Relaxed structures: P2/c InNbO4(010) on C2/c Ta2O5(111)

2 cells of InNbO4(010) on 1 of Ta2O5(111), with [101] along [1-10]; the film is strained by +2.8% and −2.4% in the plane and −0.3% along its normal. The learned potential PET-MAD placed the film on the substrate, for up to three pairs of terminations. DFT then relaxed up to 6 Å on each side of the interface, with the rest of the substrate held and the rest of the film rigid, and the same atoms of each slab alone.

The interface (16 In, 16 Nb, 124 O and 24 Ta atoms), relaxed in r2SCAN+rVV10:
180
Lattice="6.841 0 0 -0.4338 7.3202 0 0 0 56" pbc="T T F"
O -0.031 6.255 6.848
O 2.839 6.934 6.991
O -0.086 2.358 7.279
O 1.905 4.12 7.463
O 4.901 4.379 7.623
Ta 0.032 4.457 7.656
Ta 0.146 0.578 7.802
O 3.639 2.031 8.296
Ta 3.546 0.095 8.632
Ta 3.426 3.82 8.641
O 5.511 0.101 8.743
O 1.539 0.635 9.023
O 0.149 4.944 9.372
O 2.741 5.662 9.551
O 1.956 3.201 10.194
O 4.515 3.847 10.336
O 3.564 0.957 10.808
O 6.51 1.545 11.033
Ta 1.417 5.087 11.043
Ta 1.607 1.492 11.07
O 1.004 6.838 11.394
O 4.975 6.304 11.621
Ta 5.091 0.754 12.034
O -0.039 4.292 12.007
Ta 4.903 4.379 12.051
O 2.853 4.939 12.353
O 1.89 2.042 12.77
O 4.461 2.63 12.899
O 3.679 0.176 13.529
O 6.249 0.764 13.658
O 4.853 5.187 14.075
Ta 2.823 5.728 14.34
Ta 3.056 2.04 14.369
O 0.914 5.825 14.353
O 2.722 3.805 14.793
O -0.146 3.226 14.936
O 1.661 1.205 15.376
Ta 6.593 1.302 15.389
Ta 6.361 4.99 15.36
O 4.563 1.843 15.654
O 3.167 6.266 16.07
O 5.737 6.854 16.2
O 4.956 4.4 16.829
O 0.685 4.988 16.959
O 6.564 2.092 17.376
Ta 4.534 2.632 17.64
O 2.625 2.729 17.654
Ta 4.332 6.265 17.67
O 4.432 0.709 18.093
O 1.564 0.13 18.236
Ta 1.23 1.894 18.66
O 2.938 5.43 18.676
Ta 1.029 5.527 18.69
O 5.84 6.068 18.954
O 4.878 3.171 19.371
O 0.607 3.759 19.501
O 6.666 1.304 20.13
O 2.396 1.893 20.259
O 1 6.316 20.676
Ta 5.789 6.855 20.925
Ta 6.067 3.178 20.978
O 3.892 6.929 20.97
O 5.71 4.928 21.404
O 2.815 4.37 21.504
O 4.685 2.319 21.961
Ta 2.775 2.394 21.981
Ta 2.481 6.102 21.988
O 0.719 3.005 22.337
O 6.519 0.054 22.677
O 2.296 0.691 22.778
O 1.048 5.508 23.46
O 3.653 6.197 23.605
O 2.896 3.324 23.81
Ta 0.757 0.029 24.307
Ta 0.784 3.709 24.304
O 5.773 3.859 24.617
O 0.707 1.839 24.68
O 4.376 1.53 25.196
Ta 3.71 6.926 25.311
Ta 4.003 3.405 25.368
O 1.835 7.032 25.427
O 5.799 6.973 25.533
O 1.916 3.867 25.884
O 4.187 5.193 26.171
O 3.882 2.853 27.363
O 6.63 3.207 27.427
O 3.423 7.162 27.48
O 0.557 6.226 27.618
In 1.803 3.187 27.921
In 5.39 6.447 27.856
Nb 1.942 6.79 28.639
Nb 5.344 2.872 28.658
O 5.851 1.015 29.038
O 1.826 1.327 28.977
O 2.302 4.826 29.075
O 5.09 4.837 29.139
O 0.013 3.067 30.197
O 4.01 2.892 30.282
O 0.492 6.634 30.285
O 3.239 6.756 30.293
Nb 0.421 1.158 30.664
Nb 3.639 4.831 30.675
In 0.21 4.828 31.424
In 3.838 1.17 31.514
O 5.889 0.789 31.876
O 1.797 1.593 31.866
O 2.244 4.433 31.871
O 5.027 5.24 31.882
O 4.06 2.608 33.204
O -0.001 3.406 33.207
O 0.423 6.268 33.204
O 3.203 7.067 33.207
In 2.029 3.004 33.609
In 5.233 6.664 33.609
Nb 5.449 3.005 34.407
Nb 1.812 6.665 34.407
O 5.864 1.097 34.825
O 1.831 1.253 34.823
O 2.227 4.757 34.825
O 5.034 4.913 34.823
O 4.046 2.929 36.01
O 0.013 3.083 36.009
O 0.409 6.589 36.01
O 3.216 6.743 36.009
Nb 0.427 1.176 36.426
Nb 3.631 4.836 36.426
In 3.849 1.175 37.224
In 0.212 4.835 37.224
O 5.88 0.776 37.63
O 1.819 1.576 37.627
O 2.242 4.436 37.63
O 5.022 5.236 37.627
O 4.06 2.608 38.969
O -0.001 3.406 38.972
O 0.423 6.268 38.969
O 3.203 7.067 38.972
In 2.029 3.004 39.374
In 5.233 6.664 39.374
Nb 5.449 3.005 40.172
Nb 1.812 6.665 40.172
O 5.864 1.097 40.59
O 1.831 1.253 40.588
O 2.227 4.757 40.59
O 5.034 4.913 40.588
O 4.046 2.929 41.776
O 0.013 3.083 41.774
O 0.409 6.589 41.776
O 3.216 6.743 41.774
Nb 0.427 1.176 42.191
Nb 3.631 4.836 42.191
In 3.849 1.175 42.989
In 0.212 4.835 42.989
O 5.88 0.776 43.395
O 1.819 1.576 43.392
O 2.242 4.436 43.395
O 5.022 5.236 43.392
O 4.062 2.612 44.703
O -0.003 3.399 44.704
O 0.425 6.272 44.703
O 3.201 7.059 44.704
In 2.03 3.005 45.151
In 5.234 6.665 45.151
Nb 5.45 3.008 45.887
Nb 1.812 6.668 45.887
O 5.831 1.11 46.351
O 1.865 1.24 46.35
O 2.194 4.77 46.351
O 5.069 4.9 46.35
O 0.058 3.042 47.497
O 3.993 2.969 47.499
O 0.356 6.629 47.499
O 3.262 6.703 47.497
Nb 0.419 1.174 48.05
Nb 3.622 4.834 48.05
In 3.838 1.176 48.478
In 0.201 4.836 48.478
O 5.782 1.007 49.159
O 1.898 1.344 49.159
O 2.145 4.667 49.159
O 5.102 5.004 49.159

The strained slab of P2/c InNbO4(010) alone (16 In, 16 Nb and 64 O atoms), relaxed in r2SCAN+rVV10:
96
Lattice="6.841 0 0 -0.4338 7.3202 0 0 0 35.84" pbc="T T F"
O 3.975 2.838 7.061
O 0.084 3.176 7.062
O 0.334 6.499 7.062
O 3.284 6.836 7.061
In 2.03 3.007 7.738
In 5.23 6.668 7.738
Nb 5.45 3.007 8.17
Nb 1.81 6.667 8.17
O 5.807 1.137 8.729
O 1.888 1.217 8.729
O 2.169 4.797 8.729
O 5.092 4.878 8.729
O 4.008 2.943 9.861
O 0.049 3.071 9.862
O 0.371 6.603 9.862
O 3.254 6.731 9.861
Nb 0.427 1.177 10.328
Nb 3.631 4.837 10.328
In 3.848 1.177 11.065
In 0.211 4.837 11.066
O 5.881 0.786 11.516
O 1.815 1.568 11.515
O 2.244 4.447 11.516
O 5.019 5.228 11.515
O 4.061 2.609 12.825
O 0.001 3.408 12.828
O 0.424 6.269 12.825
O 3.204 7.068 12.828
In 2.031 3.005 13.23
In 5.234 6.665 13.23
Nb 5.451 3.006 14.028
Nb 1.813 6.667 14.028
O 5.865 1.098 14.446
O 1.832 1.254 14.444
O 2.228 4.758 14.446
O 5.036 4.914 14.444
O 4.047 2.929 15.631
O 0.014 3.084 15.63
O 0.41 6.59 15.631
O 3.218 6.744 15.63
Nb 0.428 1.177 16.047
Nb 3.632 4.837 16.047
In 3.85 1.176 16.845
In 0.213 4.836 16.845
O 1.82 1.577 17.248
O 5.024 5.237 17.248
O 5.881 0.777 17.251
O 2.244 4.438 17.251
O 4.061 2.609 18.59
O 0.001 3.408 18.593
O 0.424 6.269 18.59
O 3.204 7.068 18.593
In 2.031 3.005 18.995
In 5.234 6.665 18.995
Nb 5.451 3.006 19.793
Nb 1.813 6.667 19.793
O 5.865 1.098 20.211
O 1.832 1.254 20.209
O 2.228 4.758 20.211
O 5.036 4.914 20.209
O 4.047 2.929 21.397
O 0.014 3.084 21.395
O 0.41 6.59 21.397
O 3.218 6.744 21.395
Nb 0.428 1.177 21.812
Nb 3.632 4.837 21.812
In 3.85 1.176 22.61
In 0.213 4.836 22.61
O 5.881 0.777 23.016
O 1.82 1.577 23.013
O 2.244 4.438 23.016
O 5.024 5.237 23.013
O 4.064 2.613 24.324
O -0.002 3.4 24.325
O 0.426 6.273 24.324
O 3.202 7.06 24.325
In 2.031 3.006 24.772
In 5.235 6.666 24.772
Nb 5.451 3.009 25.508
Nb 1.813 6.669 25.508
O 5.833 1.111 25.972
O 1.867 1.241 25.971
O 2.195 4.771 25.972
O 5.07 4.901 25.971
O 0.06 3.044 27.118
O 3.994 2.97 27.119
O 0.357 6.63 27.119
O 3.263 6.704 27.118
Nb 0.42 1.175 27.671
Nb 3.623 4.835 27.671
In 3.839 1.177 28.099
In 0.202 4.837 28.099
O 5.784 1.008 28.78
O 1.899 1.345 28.78
O 2.146 4.668 28.78
O 5.103 5.005 28.78
